Relaxed structures from a DFT study of SiCl4 adsorbed on hydroxylated α-Al2O3(0001), with 5.1 terminal OH and 5.1 bridging OH per nm²

They can include metastable forms and reference structures, such as a clean host or a free molecule. Learned potentials proposed many of the starting structures, and made any amorphous part.

A slab (Al56Cl4H28O98Si), relaxed in r2SCAN+rVV10 with the first 56 atoms held:
187
Lattice="12.5758 0 0 -6.2879 10.891 0 0 0 33" pbc="T T F"
H 12.078 0.426 5.001
H 7.579 1.984 5.002
H 3.086 3.545 5.004
H -1.402 5.098 5.001
H 6.686 6.653 5.001
H 2.189 8.203 5
H -2.3 9.76 5
O 7.993 1.371 5.608
O 3.509 2.935 5.607
O -0.982 4.489 5.608
O 7.103 6.043 5.608
O 2.608 7.595 5.608
O -1.886 9.149 5.608
O 6.199 10.703 5.608
H 1.772 1.181 7.071
H 9.855 2.739 7.071
H 5.361 4.297 7.069
H 0.868 5.855 7.068
H -3.622 7.409 7.069
H 4.464 8.963 7.069
H -0.028 10.52 7.068
Al 7.934 1.521 7.303
Al 3.443 3.078 7.303
Al -1.048 4.633 7.303
Al 7.036 6.189 7.303
Al 2.545 7.744 7.303
Al -1.947 9.3 7.302
Al 6.138 10.855 7.303
O 1.209 1.086 7.858
O 9.293 2.642 7.858
O 4.803 4.198 7.859
O 0.311 5.755 7.858
O -4.18 7.31 7.858
O 3.904 8.866 7.857
O -0.588 10.422 7.856
O 10.981 0.625 8.012
O 3.784 1.529 8.037
O 6.489 2.181 8.012
O -0.707 3.085 8.038
O 1.997 3.737 8.011
O 7.378 4.64 8.038
O -2.493 5.293 8.012
O 2.887 6.196 8.038
O 5.591 6.848 8.012
O -1.605 7.752 8.038
O 1.1 8.405 8.012
O 6.479 9.307 8.038
O -3.392 9.96 8.012
O 1.988 10.864 8.038
Al 5.336 1.127 8.858
Al 0.845 2.683 8.858
Al 8.929 4.239 8.858
Al 4.438 5.795 8.858
Al -0.054 7.351 8.858
Al -4.545 8.906 8.858
Al 3.539 10.462 8.858
Al 2.732 0.521 9.203
Al 10.816 2.076 9.202
Al 6.325 3.633 9.203
Al 1.834 5.188 9.203
Al -2.658 6.744 9.201
Al 5.427 8.3 9.205
Al 0.936 9.855 9.201
O 4.304 0.08 10.095
O 6.745 0.546 10.122
O 9.608 0.963 10.138
O -0.189 1.637 10.097
O 2.254 2.107 10.13
O 5.114 2.522 10.14
O 7.898 3.19 10.095
O 10.339 3.658 10.126
O 0.624 4.075 10.143
O 3.405 4.749 10.102
O 5.847 5.219 10.133
O 8.71 5.632 10.136
O -1.084 6.302 10.094
O 1.36 6.769 10.132
O 4.218 7.186 10.149
O 6.997 7.858 10.099
O -3.138 8.328 10.126
O -0.271 8.743 10.136
O 2.511 9.411 10.1
O 4.949 9.882 10.131
O -4.767 10.3 10.14
Al 8.069 1.557 10.947
Al 12.56 0.008 10.954
Al 3.577 3.118 10.957
Al -0.917 4.673 10.953
Al 7.176 6.228 10.956
Al 2.679 7.783 10.962
Al -1.812 9.337 10.951
Al 5.401 1.029 11.458
Al 0.911 2.59 11.465
Al 8.998 4.138 11.457
Al 4.51 5.701 11.467
Al 0.017 7.254 11.457
Al -4.478 8.816 11.464
Al 3.612 10.36 11.465
O 8.359 0.064 12.268
O 11.217 0.487 12.289
O 1.081 0.961 12.312
O 3.864 1.625 12.276
O 6.73 2.038 12.272
O 9.173 2.51 12.316
O -0.63 3.181 12.286
O 2.238 3.607 12.297
O 4.678 4.07 12.323
O 7.462 4.742 12.267
O -2.256 5.149 12.28
O 0.184 5.622 12.315
O 2.976 6.29 12.302
O 5.829 6.719 12.312
O 8.27 7.18 12.313
O -1.52 7.853 12.258
O 1.345 8.262 12.286
O 3.784 8.727 12.34
O 6.554 9.404 12.276
O -3.15 9.829 12.285
O -0.71 10.291 12.311
Al 2.651 0.517 13.226
Al 10.736 2.07 13.228
Al 6.26 3.614 13.206
Al 1.743 5.187 13.217
Al -2.725 6.736 13.201
Al 5.357 8.301 13.239
Al 0.861 9.846 13.209
Al 8.136 1.453 13.542
Al -1.737 9.249 13.546
Al 6.329 10.806 13.547
Al 3.648 3.018 13.558
Al -0.853 4.572 13.558
Al 7.25 6.147 13.553
Al 2.749 7.685 13.574
O -4.702 10.4 14.348
O 6.98 0.404 14.39
O 9.684 1.056 14.374
O 2.49 1.971 14.403
O 5.198 2.606 14.365
O -2.01 3.532 14.432
O 0.705 4.173 14.381
O 6.103 5.07 14.382
O 8.794 5.723 14.368
O 1.578 6.639 14.412
O 4.305 7.271 14.435
O -2.889 8.177 14.368
O -0.186 8.835 14.362
O 5.183 9.751 14.416
O 7.759 3.041 14.527
O -1.223 6.171 14.525
O -0.321 1.51 14.563
O 3.304 4.603 14.627
O 6.916 7.743 14.623
O 2.387 9.279 14.569
O -2.108 10.816 14.602
Al 5.54 1.064 15.12
Al 1.048 2.624 15.123
Al 9.094 4.174 15.109
Al 4.668 5.708 15.102
Al 0.119 7.291 15.113
Al -4.285 8.892 15.111
Al 3.737 10.41 15.135
H 7.238 2.911 15.339
H -1.772 6.096 15.323
H 1.814 9.201 15.35
H 11.71 1.406 15.361
H 2.706 4.521 15.391
H 6.349 7.68 15.418
H -2.62 10.632 15.418
O -3.949 9.348 16.722
O 5.577 1.305 16.802
O 0.982 2.776 16.812
O 8.759 4.309 16.778
O 5.243 5.594 16.81
O -0.171 7.407 16.782
O 3.622 10.591 16.818
H 6.117 5.187 16.93
Cl 2.771 6.267 17.321
H 5.973 0.712 17.439
H 1.401 2.18 17.432
H -3.492 8.789 17.351
H 9.074 3.738 17.477
H 0.265 6.939 17.491
H 4.011 10.011 17.473
Cl 5.847 8.131 17.683
Si 4.636 6.52 18.308
Cl 5.533 5.085 19.482
Cl 3.752 7.604 19.89

A slab (Al56Cl4H28O98Si), relaxed in r2SCAN+rVV10 with the first 56 atoms held:
187
Lattice="12.5758 0 0 -6.2879 10.891 0 0 0 33" pbc="T T F"
H 12.078 0.426 5.001
H 7.579 1.984 5.002
H 3.086 3.545 5.004
H -1.402 5.098 5.001
H 6.686 6.653 5.001
H 2.189 8.203 5
H -2.3 9.76 5
O 7.993 1.371 5.608
O 3.509 2.935 5.607
O -0.982 4.489 5.608
O 7.103 6.043 5.608
O 2.608 7.595 5.608
O -1.886 9.149 5.608
O 6.199 10.703 5.608
H 1.772 1.181 7.071
H 9.855 2.739 7.071
H 5.361 4.297 7.069
H 0.868 5.855 7.068
H -3.622 7.409 7.069
H 4.464 8.963 7.069
H -0.028 10.52 7.068
Al 7.934 1.521 7.303
Al 3.443 3.078 7.303
Al -1.048 4.633 7.303
Al 7.036 6.189 7.303
Al 2.545 7.744 7.303
Al -1.947 9.3 7.302
Al 6.138 10.855 7.303
O 1.209 1.086 7.858
O 9.293 2.642 7.858
O 4.803 4.198 7.859
O 0.311 5.755 7.858
O -4.18 7.31 7.858
O 3.904 8.866 7.857
O -0.588 10.422 7.856
O 10.981 0.625 8.012
O 3.784 1.529 8.037
O 6.489 2.181 8.012
O -0.707 3.085 8.038
O 1.997 3.737 8.011
O 7.378 4.64 8.038
O -2.493 5.293 8.012
O 2.887 6.196 8.038
O 5.591 6.848 8.012
O -1.605 7.752 8.038
O 1.1 8.405 8.012
O 6.479 9.307 8.038
O -3.392 9.96 8.012
O 1.988 10.864 8.038
Al 5.336 1.127 8.858
Al 0.845 2.683 8.858
Al 8.929 4.239 8.858
Al 4.438 5.795 8.858
Al -0.054 7.351 8.858
Al -4.545 8.906 8.858
Al 3.539 10.462 8.858
Al 2.732 0.52 9.202
Al 10.817 2.076 9.204
Al 6.326 3.632 9.203
Al 1.834 5.188 9.202
Al -2.658 6.744 9.202
Al 5.426 8.3 9.203
Al 0.936 9.856 9.203
O 4.305 0.08 10.096
O 6.747 0.549 10.13
O 9.607 0.964 10.143
O -0.187 1.635 10.098
O 2.254 2.104 10.128
O 5.117 2.52 10.14
O 7.898 3.19 10.099
O 10.338 3.659 10.129
O 0.625 4.076 10.14
O 3.406 4.746 10.098
O 5.847 5.216 10.128
O 8.709 5.631 10.14
O -1.085 6.303 10.097
O 1.356 6.772 10.128
O 4.217 7.188 10.14
O 6.998 7.859 10.097
O -3.136 8.327 10.126
O -0.274 8.744 10.139
O 2.508 9.416 10.098
O 4.949 9.884 10.13
O -4.766 10.3 10.14
Al 12.561 0.005 10.956
Al 8.07 1.56 10.959
Al 3.578 3.115 10.954
Al -0.914 4.672 10.954
Al 7.171 6.228 10.952
Al 2.679 7.785 10.954
Al -1.813 9.339 10.951
Al 5.408 1.03 11.461
Al 0.914 2.587 11.463
Al 8.998 4.142 11.462
Al 4.506 5.698 11.461
Al 0.016 7.254 11.461
Al -4.477 8.81 11.459
Al 3.609 10.367 11.463
O 8.36 0.072 12.284
O 11.22 0.49 12.294
O 1.086 0.956 12.32
O 3.87 1.627 12.274
O 6.73 2.044 12.293
O 9.17 2.512 12.325
O -0.625 3.181 12.277
O 2.239 3.6 12.288
O 4.681 4.067 12.321
O 7.458 4.737 12.273
O -2.253 5.155 12.287
O 0.188 5.624 12.318
O 2.968 6.292 12.276
O 5.829 6.712 12.287
O 8.27 7.18 12.314
O -1.524 7.848 12.273
O 1.339 8.267 12.286
O 3.781 8.736 12.319
O 6.56 9.407 12.275
O -3.152 9.822 12.281
O -0.708 10.291 12.318
Al 2.66 0.511 13.215
Al 10.742 2.072 13.222
Al 6.252 3.628 13.218
Al 1.759 5.182 13.22
Al -2.735 6.738 13.216
Al 5.352 8.294 13.219
Al 0.861 9.849 13.223
Al 7.237 6.134 13.549
Al -1.744 9.241 13.547
Al 8.14 1.466 13.563
Al 3.651 3.021 13.553
Al -0.845 4.578 13.553
Al 2.747 7.686 13.551
Al -6.232 10.802 13.557
O 6.984 0.416 14.416
O 9.692 1.058 14.392
O 2.499 1.964 14.397
O 5.202 2.615 14.385
O -1.996 3.523 14.406
O 0.704 4.17 14.374
O 6.086 5.08 14.405
O 8.787 5.729 14.365
O 1.594 6.635 14.405
O 4.296 7.282 14.377
O -2.898 8.191 14.401
O -0.197 8.837 14.377
O 5.189 9.748 14.405
O -4.683 10.391 14.377
O -2.117 10.834 14.541
O -0.301 1.505 14.583
O 7.782 3.064 14.577
O 3.283 4.611 14.571
O -1.211 6.168 14.57
O 6.872 7.726 14.561
O 2.376 9.281 14.555
Al 5.524 1.06 15.112
Al 1.064 2.631 15.115
Al 9.14 4.195 15.118
Al 4.641 5.738 15.118
Al 0.149 7.293 15.119
Al -4.342 8.845 15.117
Al 3.74 10.393 15.114
H -2.663 10.736 15.34
H 11.706 1.403 15.364
H 7.211 2.97 15.356
H 2.735 4.497 15.366
H -1.763 6.06 15.363
H 6.321 7.62 15.355
H 1.834 9.173 15.355
O 5.367 1.151 16.806
O 1.102 2.83 16.807
O 9.125 4.422 16.803
O 4.592 5.901 16.811
O 0.098 7.458 16.812
O -4.407 8.989 16.811
O 3.662 10.474 16.814
H 5.698 0.48 17.402
H 1.575 2.235 17.388
H 9.565 3.835 17.418
H 5.009 5.299 17.426
H 0.516 6.854 17.424
H -4 8.371 17.417
H 4.071 9.823 17.385
Cl 11.182 2.201 18.57
Cl 7.923 1.62 18.658
Si 9.665 1.413 19.661
Cl 3.749 10.361 20.095
Cl 9.534 2.436 21.405

A slab (Al56Cl4H28O98Si), relaxed in r2SCAN+rVV10 with the first 56 atoms held:
187
Lattice="12.5758 0 0 -6.2879 10.891 0 0 0 33" pbc="T T F"
H 12.078 0.426 5.001
H 7.579 1.984 5.002
H 3.086 3.545 5.004
H -1.402 5.098 5.001
H 6.686 6.653 5.001
H 2.189 8.203 5
H -2.3 9.76 5
O 7.993 1.371 5.608
O 3.509 2.935 5.607
O -0.982 4.489 5.608
O 7.103 6.043 5.608
O 2.608 7.595 5.608
O -1.886 9.149 5.608
O 6.199 10.703 5.608
H 1.772 1.181 7.071
H 9.855 2.739 7.071
H 5.361 4.297 7.069
H 0.868 5.855 7.068
H -3.622 7.409 7.069
H 4.464 8.963 7.069
H -0.028 10.52 7.068
Al 7.934 1.521 7.303
Al 3.443 3.078 7.303
Al -1.048 4.633 7.303
Al 7.036 6.189 7.303
Al 2.545 7.744 7.303
Al -1.947 9.3 7.302
Al 6.138 10.855 7.303
O 1.209 1.086 7.858
O 9.293 2.642 7.858
O 4.803 4.198 7.859
O 0.311 5.755 7.858
O -4.18 7.31 7.858
O 3.904 8.866 7.857
O -0.588 10.422 7.856
O 10.981 0.625 8.012
O 3.784 1.529 8.037
O 6.489 2.181 8.012
O -0.707 3.085 8.038
O 1.997 3.737 8.011
O 7.378 4.64 8.038
O -2.493 5.293 8.012
O 2.887 6.196 8.038
O 5.591 6.848 8.012
O -1.605 7.752 8.038
O 1.1 8.405 8.012
O 6.479 9.307 8.038
O -3.392 9.96 8.012
O 1.988 10.864 8.038
Al 5.336 1.127 8.858
Al 0.845 2.683 8.858
Al 8.929 4.239 8.858
Al 4.438 5.795 8.858
Al -0.054 7.351 8.858
Al -4.545 8.906 8.858
Al 3.539 10.462 8.858
Al 2.732 0.521 9.203
Al 10.817 2.076 9.203
Al 6.325 3.632 9.203
Al 1.834 5.188 9.202
Al -2.657 6.744 9.203
Al 5.427 8.3 9.203
Al 0.935 9.856 9.202
O 4.304 0.08 10.097
O 6.745 0.548 10.128
O 9.607 0.964 10.14
O -0.187 1.636 10.098
O 2.255 2.104 10.129
O 5.116 2.52 10.141
O 7.898 3.191 10.098
O 10.339 3.66 10.129
O 0.625 4.076 10.141
O 3.406 4.746 10.098
O 5.848 5.215 10.129
O 8.71 5.632 10.141
O -1.085 6.302 10.098
O 1.356 6.772 10.128
O 4.218 7.187 10.14
O 6.999 7.858 10.098
O -3.135 8.328 10.128
O -0.274 8.744 10.14
O 2.508 9.415 10.097
O 4.949 9.883 10.127
O -4.765 10.299 10.14
Al 12.56 0.005 10.953
Al 8.069 1.56 10.954
Al 3.578 3.116 10.956
Al -0.913 4.672 10.956
Al 7.171 6.227 10.955
Al 2.679 7.784 10.952
Al -1.812 9.34 10.953
Al 5.405 1.031 11.461
Al 0.914 2.587 11.462
Al 9 4.143 11.462
Al 4.508 5.698 11.462
Al 0.015 7.254 11.461
Al -4.476 8.81 11.461
Al 3.608 10.367 11.46
O 8.358 0.071 12.275
O 11.22 0.487 12.286
O 1.087 0.956 12.319
O 3.868 1.627 12.279
O 6.729 2.044 12.289
O 9.172 2.512 12.32
O -0.623 3.183 12.278
O 2.239 3.599 12.291
O 4.68 4.068 12.322
O 7.461 4.738 12.276
O -2.253 5.156 12.291
O 0.188 5.624 12.321
O 2.968 6.293 12.274
O 5.832 6.711 12.288
O 8.273 7.18 12.32
O -1.524 7.849 12.275
O 1.339 8.267 12.286
O 3.78 8.736 12.316
O 6.561 9.405 12.275
O -3.152 9.823 12.287
O -0.711 10.292 12.318
Al 2.658 0.514 13.221
Al 10.744 2.07 13.222
Al 6.252 3.626 13.22
Al 1.76 5.182 13.219
Al -2.732 6.738 13.22
Al 5.351 8.295 13.217
Al 0.861 9.85 13.218
Al 2.747 7.69 13.549
Al 8.139 1.465 13.552
Al 3.648 3.021 13.557
Al -0.842 4.578 13.557
Al 7.242 6.133 13.554
Al -1.744 9.243 13.55
Al -6.235 10.799 13.551
O 6.986 0.412 14.405
O 9.687 1.057 14.38
O 2.496 1.969 14.41
O 5.198 2.614 14.385
O -1.996 3.525 14.408
O 0.709 4.169 14.383
O 6.089 5.079 14.405
O 8.792 5.726 14.38
O 1.598 6.635 14.404
O 4.297 7.285 14.371
O -2.896 8.192 14.405
O -0.195 8.838 14.374
O 5.188 9.748 14.405
O -4.686 10.394 14.378
O -0.317 1.502 14.553
O 7.773 3.059 14.563
O 3.286 4.616 14.572
O -1.204 6.172 14.574
O 6.874 7.725 14.569
O 2.38 9.281 14.561
O -2.111 10.836 14.561
Al 5.539 1.063 15.114
Al 1.044 2.618 15.115
Al 9.133 4.18 15.119
Al 4.645 5.744 15.112
Al 0.157 7.298 15.119
Al -4.342 8.849 15.118
Al 3.741 10.402 15.117
H 11.716 1.397 15.352
H 7.219 2.956 15.354
H 2.722 4.518 15.358
H -1.762 6.066 15.362
H 6.322 7.618 15.362
H 1.831 9.175 15.356
H -2.658 10.728 15.357
O 5.472 1.18 16.813
O 0.94 2.722 16.809
O 9.064 4.326 16.813
O 4.619 5.934 16.803
O 0.131 7.474 16.812
O -4.391 9.007 16.812
O 3.668 10.54 16.812
H 5.905 0.561 17.4
H 1.405 2.145 17.414
H 9.483 3.717 17.42
H 5.072 5.342 17.404
H 0.623 6.916 17.413
H -3.974 8.399 17.421
H 4.085 9.93 17.418
Cl 3.945 3.17 18.711
Cl 1.327 5.144 19.219
Si 3.11 4.531 19.959
Cl 4.353 6.111 20.17
Cl 2.801 3.675 21.765

A slab (Al56Cl4H28O98Si), relaxed in r2SCAN+rVV10 with the first 56 atoms held:
187
Lattice="12.5758 0 0 -6.2879 10.891 0 0 0 33" pbc="T T F"
H 12.078 0.426 5.001
H 7.579 1.984 5.002
H 3.086 3.545 5.004
H -1.402 5.098 5.001
H 6.686 6.653 5.001
H 2.189 8.203 5
H -2.3 9.76 5
O 7.993 1.371 5.608
O 3.509 2.935 5.607
O -0.982 4.489 5.608
O 7.103 6.043 5.608
O 2.608 7.595 5.608
O -1.886 9.149 5.608
O 6.199 10.703 5.608
H 1.772 1.181 7.071
H 9.855 2.739 7.071
H 5.361 4.297 7.069
H 0.868 5.855 7.068
H -3.622 7.409 7.069
H 4.464 8.963 7.069
H -0.028 10.52 7.068
Al 7.934 1.521 7.303
Al 3.443 3.078 7.303
Al -1.048 4.633 7.303
Al 7.036 6.189 7.303
Al 2.545 7.744 7.303
Al -1.947 9.3 7.302
Al 6.138 10.855 7.303
O 1.209 1.086 7.858
O 9.293 2.642 7.858
O 4.803 4.198 7.859
O 0.311 5.755 7.858
O -4.18 7.31 7.858
O 3.904 8.866 7.857
O -0.588 10.422 7.856
O 10.981 0.625 8.012
O 3.784 1.529 8.037
O 6.489 2.181 8.012
O -0.707 3.085 8.038
O 1.997 3.737 8.011
O 7.378 4.64 8.038
O -2.493 5.293 8.012
O 2.887 6.196 8.038
O 5.591 6.848 8.012
O -1.605 7.752 8.038
O 1.1 8.405 8.012
O 6.479 9.307 8.038
O -3.392 9.96 8.012
O 1.988 10.864 8.038
Al 5.336 1.127 8.858
Al 0.845 2.683 8.858
Al 8.929 4.239 8.858
Al 4.438 5.795 8.858
Al -0.054 7.351 8.858
Al -4.545 8.906 8.858
Al 3.539 10.462 8.858
Al 2.732 0.521 9.204
Al 10.817 2.076 9.203
Al 6.325 3.632 9.203
Al 1.834 5.188 9.203
Al -2.658 6.744 9.202
Al 5.427 8.3 9.203
Al 0.935 9.856 9.202
O 4.304 0.08 10.098
O 6.745 0.548 10.128
O 9.608 0.964 10.139
O -0.186 1.635 10.097
O 2.256 2.105 10.13
O 5.115 2.52 10.142
O 7.898 3.19 10.097
O 10.339 3.659 10.128
O 0.626 4.076 10.141
O 3.406 4.747 10.099
O 5.847 5.215 10.129
O 8.709 5.632 10.139
O -1.085 6.303 10.098
O 1.356 6.772 10.128
O 4.218 7.187 10.141
O 7 7.858 10.098
O -3.135 8.328 10.129
O -0.274 8.744 10.14
O 2.508 9.414 10.097
O 4.95 9.883 10.127
O -4.765 10.299 10.14
Al 12.561 0.005 10.954
Al 8.069 1.559 10.953
Al 3.579 3.117 10.959
Al -0.914 4.672 10.953
Al 7.171 6.227 10.954
Al 2.679 7.784 10.953
Al -1.812 9.34 10.955
Al 5.404 1.032 11.463
Al 0.916 2.587 11.463
Al 8.999 4.142 11.461
Al 4.507 5.699 11.463
Al 0.015 7.254 11.46
Al -4.475 8.81 11.463
Al 3.609 10.366 11.46
O 8.359 0.071 12.273
O 11.221 0.487 12.286
O 1.088 0.957 12.32
O 3.867 1.627 12.282
O 6.729 2.044 12.288
O 9.172 2.511 12.319
O -0.623 3.182 12.276
O 2.238 3.601 12.295
O 4.678 4.068 12.323
O 7.461 4.737 12.274
O -2.253 5.154 12.285
O 0.188 5.624 12.319
O 2.967 6.293 12.277
O 5.832 6.712 12.288
O 8.273 7.179 12.319
O -1.522 7.85 12.275
O 1.339 8.267 12.287
O 3.781 8.736 12.316
O 6.562 9.405 12.276
O -3.151 9.824 12.289
O -0.71 10.292 12.319
Al 2.658 0.516 13.223
Al 10.744 2.069 13.218
Al 6.253 3.625 13.219
Al 1.757 5.185 13.22
Al -2.731 6.737 13.218
Al 5.351 8.294 13.22
Al 0.862 9.849 13.216
Al 8.141 1.464 13.552
Al 3.648 3.024 13.562
Al -0.845 4.575 13.551
Al 7.243 6.133 13.553
Al 2.746 7.689 13.552
Al -1.743 9.244 13.553
Al -6.234 10.799 13.551
O 6.989 0.41 14.401
O 9.69 1.057 14.379
O 2.493 1.972 14.415
O 5.198 2.612 14.384
O -1.996 3.523 14.405
O 0.707 4.175 14.382
O 6.089 5.076 14.398
O 8.791 5.723 14.377
O 1.593 6.638 14.409
O 4.296 7.284 14.371
O -2.896 8.191 14.404
O -0.191 8.839 14.379
O 5.189 9.748 14.405
O -4.685 10.394 14.378
O -0.315 1.502 14.554
O 7.775 3.056 14.564
O 3.292 4.619 14.587
O -1.215 6.169 14.551
O 6.877 7.722 14.574
O 2.383 9.283 14.558
O -2.108 10.837 14.569
Al 5.545 1.064 15.114
Al 1.04 2.625 15.116
Al 9.134 4.179 15.118
Al 4.656 5.748 15.118
Al 0.141 7.29 15.115
Al -4.34 8.849 15.119
Al 3.743 10.401 15.117
H 11.709 1.404 15.348
H -1.764 6.071 15.347
H 1.827 9.183 15.348
H 7.223 2.95 15.356
H 2.721 4.521 15.366
H 6.329 7.606 15.37
H -2.661 10.727 15.362
O 5.522 1.202 16.812
O 0.927 2.76 16.81
O 9.07 4.325 16.812
O 4.696 5.98 16.803
O 0.022 7.417 16.807
O -4.375 9.023 16.812
O 3.668 10.537 16.812
H 5.955 0.584 17.399
H 1.285 2.115 17.419
H 9.492 3.718 17.419
H 5.09 5.361 17.416
H 0.344 6.753 17.417
H -3.956 8.417 17.422
H 4.08 9.918 17.413
Cl 3.848 3.059 18.603
Cl 2.104 5.849 19.038
Si 2.627 4.073 19.859
Cl 0.977 2.968 20.244
Cl 3.607 4.434 21.592

A slab (Al56Cl4H28O98Si), relaxed in r2SCAN+rVV10 with the first 56 atoms held:
187
Lattice="12.5758 0 0 -6.2879 10.891 0 0 0 33" pbc="T T F"
H 12.078 0.426 5.001
H 7.579 1.984 5.002
H 3.086 3.545 5.004
H -1.402 5.098 5.001
H 6.686 6.653 5.001
H 2.189 8.203 5
H -2.3 9.76 5
O 7.993 1.371 5.608
O 3.509 2.935 5.607
O -0.982 4.489 5.608
O 7.103 6.043 5.608
O 2.608 7.595 5.608
O -1.886 9.149 5.608
O 6.199 10.703 5.608
H 1.772 1.181 7.071
H 9.855 2.739 7.071
H 5.361 4.297 7.069
H 0.868 5.855 7.068
H -3.622 7.409 7.069
H 4.464 8.963 7.069
H -0.028 10.52 7.068
Al 7.934 1.521 7.303
Al 3.443 3.078 7.303
Al -1.048 4.633 7.303
Al 7.036 6.189 7.303
Al 2.545 7.744 7.303
Al -1.947 9.3 7.302
Al 6.138 10.855 7.303
O 1.209 1.086 7.858
O 9.293 2.642 7.858
O 4.803 4.198 7.859
O 0.311 5.755 7.858
O -4.18 7.31 7.858
O 3.904 8.866 7.857
O -0.588 10.422 7.856
O 10.981 0.625 8.012
O 3.784 1.529 8.037
O 6.489 2.181 8.012
O -0.707 3.085 8.038
O 1.997 3.737 8.011
O 7.378 4.64 8.038
O -2.493 5.293 8.012
O 2.887 6.196 8.038
O 5.591 6.848 8.012
O -1.605 7.752 8.038
O 1.1 8.405 8.012
O 6.479 9.307 8.038
O -3.392 9.96 8.012
O 1.988 10.864 8.038
Al 5.336 1.127 8.858
Al 0.845 2.683 8.858
Al 8.929 4.239 8.858
Al 4.438 5.795 8.858
Al -0.054 7.351 8.858
Al -4.545 8.906 8.858
Al 3.539 10.462 8.858
Al 2.731 0.521 9.202
Al 10.816 2.077 9.204
Al 6.325 3.632 9.202
Al 1.834 5.189 9.202
Al -2.657 6.744 9.203
Al 5.428 8.299 9.203
Al 0.936 9.856 9.201
O 4.302 0.08 10.095
O 6.744 0.546 10.122
O 9.607 0.965 10.139
O -0.187 1.636 10.1
O 2.253 2.104 10.129
O 5.113 2.519 10.139
O 7.899 3.192 10.094
O 10.342 3.664 10.134
O 0.625 4.075 10.143
O 3.406 4.746 10.098
O 5.848 5.215 10.128
O 8.713 5.632 10.144
O -1.086 6.302 10.099
O 1.355 6.772 10.127
O 4.219 7.187 10.138
O 7.001 7.857 10.099
O -3.136 8.327 10.128
O -0.276 8.741 10.141
O 2.508 9.414 10.096
O 4.95 9.884 10.128
O -4.766 10.3 10.14
Al 8.066 1.562 10.947
Al -1.814 9.341 10.949
Al 12.56 0.003 10.953
Al 3.578 3.116 10.956
Al -0.911 4.676 10.958
Al 7.172 6.225 10.959
Al 2.68 7.783 10.953
Al 5.401 1.03 11.458
Al 0.912 2.586 11.461
Al 9.002 4.147 11.465
Al 4.511 5.696 11.463
Al 0.013 7.257 11.463
Al -4.476 8.804 11.463
Al 3.61 10.366 11.461
O 8.358 0.068 12.272
O 11.221 0.491 12.287
O 1.087 0.96 12.327
O 3.862 1.624 12.28
O 6.726 2.038 12.274
O 9.173 2.513 12.312
O -0.626 3.185 12.285
O 2.238 3.597 12.291
O 4.68 4.064 12.319
O 7.462 4.741 12.272
O -2.249 5.162 12.312
O 0.19 5.626 12.318
O 2.972 6.295 12.271
O 5.832 6.712 12.287
O 8.273 7.179 12.329
O -1.529 7.836 12.284
O 1.343 8.268 12.286
O 3.784 8.735 12.317
O 6.562 9.405 12.274
O -3.155 9.82 12.285
O -0.715 10.289 12.306
Al 2.66 0.509 13.225
Al 10.735 2.076 13.219
Al 6.257 3.618 13.223
Al 1.766 5.186 13.207
Al 5.355 8.291 13.221
Al 0.858 9.851 13.214
Al -2.742 6.739 13.254
Al 8.133 1.461 13.541
Al -1.754 9.245 13.538
Al 6.337 10.795 13.549
Al 3.65 3.021 13.558
Al -0.842 4.588 13.558
Al 7.239 6.129 13.558
Al 2.759 7.694 13.552
O -0.205 8.837 14.342
O 6.982 0.41 14.398
O 9.684 1.063 14.371
O 2.497 1.968 14.427
O 5.193 2.607 14.382
O -1.996 3.537 14.429
O 0.714 4.17 14.368
O 6.085 5.076 14.398
O 8.788 5.724 14.397
O 1.604 6.633 14.395
O 4.303 7.278 14.376
O -2.896 8.196 14.412
O 5.183 9.747 14.4
O -4.69 10.394 14.379
O 7.752 3.056 14.496
O -2.114 10.836 14.548
O -0.319 1.494 14.571
O 3.285 4.62 14.565
O 6.874 7.725 14.569
O 2.386 9.275 14.58
O -1.149 6.151 14.66
Al 5.54 1.062 15.118
Al 1.035 2.618 15.076
Al 9.104 4.166 15.121
Al 4.65 5.737 15.123
Al 0.183 7.327 15.099
Al -4.344 8.85 15.124
Al 3.74 10.409 15.117
H 7.261 2.971 15.333
H 2.717 4.536 15.348
H 11.69 1.391 15.355
H 6.32 7.618 15.362
H 1.867 9.131 15.396
H -2.641 10.72 15.357
H -1.486 5.824 15.519
O 5.425 1.146 16.812
O 0.857 2.885 16.772
O 8.71 4.115 16.775
O 4.621 5.89 16.814
O -4.399 9.015 16.816
O 3.739 10.627 16.803
H -0.193 4.113 17.016
Cl 0.542 7.841 17.13
O -0.867 4.842 17.163
H 5.858 0.539 17.411
H 9.05 3.492 17.418
H 5.087 5.306 17.411
H -3.994 8.394 17.42
H 4.079 9.992 17.433
H 1.158 2.322 17.485
Si -1.261 5.048 18.715
Cl -2.554 6.599 18.86
Cl 10.444 3.356 19.461
Cl 0.371 5.399 19.865
